Relaxed structures: Ag(001) on LiGaO2(100) (β-NaFeO2 structure)

The metal film is strained to fit the substrate, and the learned potential PET-MAD placed it. DFT then relaxed the substrate's upper half and the film's two nearest planes, with the rest of the film rigid.

The interface (48 Ag, 24 Ga, 24 Li and 48 O atoms), relaxed in r2SCAN+rVV10:
144
Lattice="-6.3313 0 0 0 -14.9589 0 0 0 28.4625" pbc="T T F"
O -2.401 -14.317 5.5
Li -2.34 -12.456 5.521
Li -5.618 -12.444 5.519
O -2.401 -9.331 5.5
Li -5.618 -7.458 5.519
Li -2.34 -7.469 5.521
O -2.401 -4.344 5.5
Li -5.618 -2.471 5.519
Li -2.34 -2.483 5.521
O -5.557 -14.29 5.578
O -5.557 -9.304 5.578
O -5.557 -4.318 5.578
Ga -3.971 -14.908 6.17
O -0.811 -11.774 6.207
Ga -3.971 -9.921 6.17
O -0.811 -6.788 6.207
Ga -3.971 -4.935 6.17
O -0.811 -1.802 6.207
O -3.992 -11.774 6.326
Ga -0.82 -9.976 6.258
O -3.992 -6.787 6.326
Ga -0.82 -4.99 6.258
O -3.992 -1.801 6.326
Ga -0.82 -0.004 6.258
Li -0.788 -12.414 7.984
Li -0.788 -7.427 7.984
Li -0.788 -2.441 7.984
O -0.87 -14.381 8.069
O -3.9 -14.28 8.064
Ga -3.97 -12.382 8.057
O -0.87 -9.395 8.069
O -3.9 -9.294 8.064
Ga -3.97 -7.396 8.057
O -0.87 -4.408 8.069
O -3.9 -4.308 8.064
Ga -3.97 -2.409 8.057
O -2.443 -11.794 8.901
O -2.443 -6.808 8.901
O -2.443 -1.821 8.901
Li -5.544 -14.909 8.96
Ga -2.368 -14.93 8.968
O -5.466 -11.886 9.004
Li -5.544 -9.922 8.96
Ga -2.368 -9.943 8.968
O -5.466 -6.9 9.004
Ga -2.368 -4.957 8.968
Li -5.544 -4.936 8.96
O -5.466 -1.913 9.004
O -2.365 -14.367 10.719
O -2.365 -9.379 10.714
O -2.392 -4.397 10.718
O -5.629 -14.28 10.839
Ga -5.545 -12.426 10.77
Li -2.403 -12.404 10.793
O -5.634 -9.289 10.825
Ga -5.572 -7.432 10.764
Li -2.436 -7.407 10.794
O -5.657 -4.303 10.836
Ga -5.568 -2.448 10.769
Li -2.433 -2.426 10.791
Ga -0.847 -14.914 11.632
O -0.731 -11.773 11.595
Li -3.97 -9.919 11.636
Ga -0.847 -9.928 11.617
O -0.766 -6.787 11.581
Ga -0.873 -4.939 11.626
O -0.768 -1.802 11.575
Li -3.97 -14.905 11.681
O -4.06 -11.877 11.73
O -4.1 -6.878 11.734
Li -4.005 -4.917 11.684
O -4.083 -1.914 11.736
O -0.882 -14.339 13.388
O -0.868 -9.344 13.372
O -0.942 -4.384 13.384
Ga -3.971 -12.384 13.52
Li -0.718 -12.387 13.536
O -3.876 -9.283 13.489
Ga -4.062 -7.431 13.511
Li -0.813 -7.386 13.482
Ga -4.081 -2.416 13.531
Li -0.815 -2.428 13.486
O -3.857 -14.247 13.567
O -3.968 -4.282 13.602
Li -5.535 -10.004 13.992
Li -5.555 -14.939 14.112
Li -5.649 -5.063 14.116
O -2.381 -11.729 14.206
O -2.495 -6.763 14.23
O -2.483 -1.797 14.253
Ga -2.325 -14.895 14.424
Ga -2.343 -9.874 14.364
Ga -2.414 -4.914 14.404
O -5.571 -1.829 14.389
O -5.417 -11.821 14.509
O -5.518 -6.907 14.502
Ag -0.33 -7.789 16.423
Ag -4.775 -12.86 16.514
Ag -4.047 -6.513 16.535
Ag -2.463 -2.826 16.462
Ag -6.139 -1.551 16.528
Ag -1.026 -14.075 16.627
Ag -2.029 -11.556 16.608
Ag -5.639 -10.31 16.653
Ag -2.948 -9.002 16.692
Ag -1.381 -5.27 16.737
Ag -5.094 -4.023 16.683
Ag -3.553 -0.308 16.72
Ag -5.435 -14.654 18.696
Ag -2.808 -13.386 18.715
Ag -0.158 -12.177 18.698
Ag -3.836 -10.908 18.726
Ag -1.122 -9.648 18.698
Ag -4.858 -8.396 18.663
Ag -2.203 -7.16 18.71
Ag -5.893 -5.93 18.709
Ag -3.278 -4.663 18.716
Ag -0.616 -3.403 18.717
Ag -4.317 -2.165 18.707
Ag -1.688 -0.962 18.712
Ag -0.909 -14.017 20.83
Ag -4.602 -12.771 20.83
Ag -1.964 -11.524 20.83
Ag -5.658 -10.278 20.83
Ag -3.02 -9.031 20.83
Ag -0.382 -7.784 20.83
Ag -4.075 -6.538 20.83
Ag -1.437 -5.291 20.83
Ag -5.13 -4.045 20.83
Ag -2.492 -2.798 20.83
Ag -6.185 -1.551 20.83
Ag -3.547 -0.305 20.83
Ag -5.394 -14.641 22.868
Ag -2.756 -13.394 22.868
Ag -0.118 -12.147 22.868
Ag -3.811 -10.901 22.868
Ag -1.173 -9.654 22.868
Ag -4.866 -8.408 22.868
Ag -2.228 -7.161 22.868
Ag -5.921 -5.915 22.868
Ag -3.283 -4.668 22.868
Ag -0.645 -3.421 22.868
Ag -4.339 -2.175 22.868
Ag -1.701 -0.928 22.868

The substrate's slab alone (24 Ga, 24 Li and 48 O atoms), relaxed in r2SCAN+rVV10:
96
Lattice="-6.3313 0 0 0 -14.9589 0 0 0 28.4625" pbc="T T F"
O -2.401 -14.317 5.5
Li -2.34 -12.456 5.521
Li -5.618 -12.444 5.519
O -2.401 -9.331 5.5
Li -5.618 -7.458 5.519
Li -2.34 -7.469 5.521
O -2.401 -4.344 5.5
Li -5.618 -2.471 5.519
Li -2.34 -2.483 5.521
O -5.557 -14.29 5.578
O -5.557 -9.304 5.578
O -5.557 -4.318 5.578
Ga -3.971 -14.908 6.17
O -0.811 -11.774 6.207
Ga -3.971 -9.921 6.17
O -0.811 -6.788 6.207
Ga -3.971 -4.935 6.17
O -0.811 -1.802 6.207
O -3.992 -11.774 6.326
Ga -0.82 -9.976 6.258
O -3.992 -6.787 6.326
Ga -0.82 -4.99 6.258
O -3.992 -1.801 6.326
Ga -0.82 -0.004 6.258
Li -0.788 -12.414 7.984
Li -0.788 -7.427 7.984
Li -0.788 -2.441 7.984
O -0.87 -14.381 8.069
O -3.9 -14.28 8.064
Ga -3.97 -12.382 8.057
O -0.87 -9.395 8.069
O -3.9 -9.294 8.064
Ga -3.97 -7.396 8.057
O -0.87 -4.408 8.069
O -3.9 -4.308 8.064
Ga -3.97 -2.409 8.057
O -2.443 -11.794 8.901
O -2.443 -6.808 8.901
O -2.443 -1.821 8.901
Li -5.544 -14.909 8.96
Ga -2.368 -14.93 8.968
O -5.466 -11.886 9.004
Li -5.544 -9.922 8.96
Ga -2.368 -9.943 8.968
O -5.466 -6.9 9.004
Ga -2.368 -4.957 8.968
Li -5.544 -4.936 8.96
O -5.466 -1.913 9.004
O -2.362 -14.386 10.733
O -2.362 -9.399 10.733
O -2.362 -4.413 10.733
O -5.617 -14.27 10.805
Ga -5.535 -12.408 10.773
Li -2.416 -12.41 10.79
O -5.617 -9.284 10.805
Ga -5.535 -7.422 10.773
Li -2.416 -7.424 10.79
O -5.617 -4.297 10.805
Ga -5.535 -2.436 10.773
Li -2.416 -2.437 10.79
O -0.756 -11.782 11.55
O -0.756 -6.796 11.55
O -0.756 -1.81 11.55
Li -4.023 -14.917 11.617
Ga -0.802 -14.928 11.582
Li -4.023 -9.931 11.617
Ga -0.802 -9.941 11.582
Ga -0.802 -4.955 11.582
Li -4.023 -4.944 11.617
O -4.045 -11.894 11.724
O -4.045 -6.907 11.724
O -4.045 -1.921 11.724
O -0.922 -14.364 13.366
O -0.922 -9.377 13.366
O -0.922 -4.391 13.366
O -3.997 -14.275 13.566
Ga -4.158 -12.399 13.556
Li -0.814 -12.423 13.55
O -3.997 -9.289 13.566
Ga -4.158 -7.413 13.556
Li -0.814 -7.436 13.55
O -3.997 -4.303 13.566
Li -0.814 -2.45 13.55
Ga -4.158 -2.427 13.556
Ga -2.456 -10.082 13.963
Ga -2.456 -5.095 13.963
Ga -2.456 -0.109 13.963
O -2.516 -11.821 14.248
O -2.516 -6.835 14.248
O -2.516 -1.848 14.248
O -5.622 -11.832 14.342
Li -5.646 -10.024 14.289
O -5.622 -6.846 14.342
Li -5.646 -5.038 14.289
O -5.622 -1.859 14.342
Li -5.646 -0.052 14.289

The strained film alone (48 Ag atoms), relaxed in r2SCAN+rVV10:
48
Lattice="-6.3313 0 0 0 -14.9589 0 0 0 28.4625" pbc="T T F"
Ag -0.941 -14.031 16.456
Ag -4.634 -12.785 16.456
Ag -1.996 -11.538 16.456
Ag -5.689 -10.291 16.456
Ag -3.051 -9.045 16.456
Ag -0.413 -7.798 16.456
Ag -4.107 -6.552 16.456
Ag -1.469 -5.305 16.456
Ag -5.162 -4.058 16.456
Ag -2.524 -2.812 16.456
Ag -6.217 -1.565 16.456
Ag -3.579 -0.319 16.456
Ag -5.425 -14.654 18.538
Ag -2.787 -13.408 18.538
Ag -0.149 -12.161 18.538
Ag -3.842 -10.914 18.538
Ag -1.204 -9.668 18.538
Ag -4.898 -8.421 18.538
Ag -2.26 -7.175 18.538
Ag -5.953 -5.928 18.538
Ag -3.315 -4.682 18.538
Ag -0.677 -3.435 18.538
Ag -4.37 -2.188 18.538
Ag -1.732 -0.942 18.538
Ag -0.939 -14.029 20.654
Ag -4.632 -12.782 20.654
Ag -1.994 -11.536 20.654
Ag -5.687 -10.289 20.654
Ag -3.049 -9.043 20.654
Ag -0.411 -7.796 20.654
Ag -4.105 -6.549 20.654
Ag -1.467 -5.303 20.654
Ag -5.16 -4.056 20.654
Ag -2.522 -2.81 20.654
Ag -6.215 -1.563 20.654
Ag -3.577 -0.317 20.654
Ag -5.424 -14.652 22.692
Ag -2.786 -13.406 22.692
Ag -0.148 -12.159 22.692
Ag -3.841 -10.913 22.692
Ag -1.203 -9.666 22.692
Ag -4.896 -8.419 22.692
Ag -2.258 -7.173 22.692
Ag -5.951 -5.926 22.692
Ag -3.313 -4.68 22.692
Ag -0.675 -3.433 22.692
Ag -4.368 -2.186 22.692
Ag -1.73 -0.94 22.692
